Relaxed structures from a DFT study of the gas-phase protolysis Ni(acac)2 + CH3OH → Ni(CH3O)(acac) + Hacac; Hacac: acetylacetone (enol), acac: acetylacetonate

They can include metastable forms and fragments. Learned potentials proposed many of the starting structures.

A free molecule (6 C, 10 H, 1 Ni and 3 O atoms, triplet), relaxed in ωB97X-D3(BJ):
20
pbc="F F F"
Ni -1.691 -0.42 0.235
C 2.039 0.217 -1.678
H 3.018 0.549 -1.306
H 1.687 0.91 -2.457
H 2.14 -0.774 -2.145
C 0.997 0.139 -0.587
O -0.154 -0.234 -0.958
C 1.357 0.474 0.74
H 2.387 0.78 0.924
C 0.485 0.436 1.832
C 0.978 0.812 3.206
H 2.038 1.097 3.21
H 0.37 1.647 3.587
H 0.823 -0.04 3.887
O -0.752 0.097 1.779
C -3.14 -1.143 -2.098
H -3.481 -2.175 -2.302
H -2.163 -0.997 -2.595
H -3.87 -0.452 -2.56
O -3.069 -0.921 -0.716

A free molecule (6 C, 10 H, 1 Ni and 3 O atoms, singlet), relaxed in ωB97X-D3(BJ):
20
pbc="F F F"
Ni -1.305 -0.844 -0.818
C 0.354 -1.976 2.82
H 1.156 -1.56 3.443
H -0.583 -2.008 3.397
H 0.603 -3.012 2.544
C 0.127 -1.176 1.563
O -0.799 -1.616 0.799
C 0.906 -0.04 1.3
H 1.667 0.237 2.03
C 0.768 0.767 0.153
C 1.663 1.969 -0.025
H 1.036 2.869 -0.124
H 2.364 2.1 0.809
H 2.225 1.859 -0.965
O -0.068 0.578 -0.786
C -2.015 0.402 -3.252
H -0.986 0.423 -3.66
H -2.227 1.402 -2.827
H -2.711 0.237 -4.095
O -2.179 -0.611 -2.304

The reactants' complex (11 C, 18 H, 1 Ni and 5 O atoms, triplet), relaxed in ωB97X-D3(BJ):
35
pbc="F F F"
Ni 0.512 0.711 -0.054
C -3.211 2.713 0.294
H -4.179 2.415 0.716
H -2.876 3.651 0.762
H -3.328 2.912 -0.783
C -2.141 1.659 0.474
O -0.986 1.987 0.071
C -2.49 0.428 1.07
H -3.53 0.296 1.368
C -1.607 -0.639 1.328
C -2.142 -1.88 2.01
H -1.561 -2.063 2.928
H -1.983 -2.744 1.347
H -3.208 -1.802 2.26
O -0.369 -0.673 1.05
C -0.002 -1.193 -3.835
H -0.182 -0.31 -4.466
H 0.598 -1.925 -4.391
H -0.985 -1.628 -3.596
C 0.659 -0.748 -2.548
O 0.004 0.095 -1.87
C 1.927 -1.278 -2.215
H 2.364 -2.002 -2.903
C 2.688 -0.91 -1.096
C 4.06 -1.514 -0.903
H 4.087 -2.036 0.066
H 4.331 -2.216 -1.702
H 4.806 -0.705 -0.861
O 2.331 -0.079 -0.197
C 0.806 1.675 2.866
H 1.411 2.172 3.642
H -0.118 2.245 2.705
H 0.543 0.654 3.183
O 1.503 1.664 1.618
H 2.266 1.07 1.66

The reactants' complex (11 C, 18 H, 1 Ni and 5 O atoms, triplet), relaxed in ωB97X-V:
35
pbc="F F F"
Ni 0.53 0.72 -0.024
C -3.203 2.697 0.267
H -4.183 2.39 0.66
H -2.885 3.633 0.754
H -3.291 2.905 -0.811
C -2.133 1.646 0.468
O -0.968 1.984 0.102
C -2.49 0.405 1.039
H -3.538 0.258 1.307
C -1.598 -0.652 1.312
C -2.128 -1.907 1.972
H -1.563 -2.092 2.9
H -1.943 -2.764 1.304
H -3.201 -1.848 2.202
O -0.352 -0.663 1.063
C -0.039 -1.169 -3.797
H -0.216 -0.28 -4.424
H 0.545 -1.907 -4.365
H -1.025 -1.592 -3.548
C 0.643 -0.736 -2.518
O 0.006 0.111 -1.826
C 1.911 -1.279 -2.2
H 2.338 -2.005 -2.894
C 2.68 -0.916 -1.084
C 4.051 -1.526 -0.896
H 4.079 -2.049 0.073
H 4.317 -2.229 -1.698
H 4.8 -0.719 -0.855
O 2.329 -0.083 -0.184
C 0.828 1.718 2.87
H 1.461 2.218 3.622
H -0.08 2.315 2.704
H 0.539 0.714 3.221
O 1.508 1.648 1.614
H 2.273 1.055 1.67
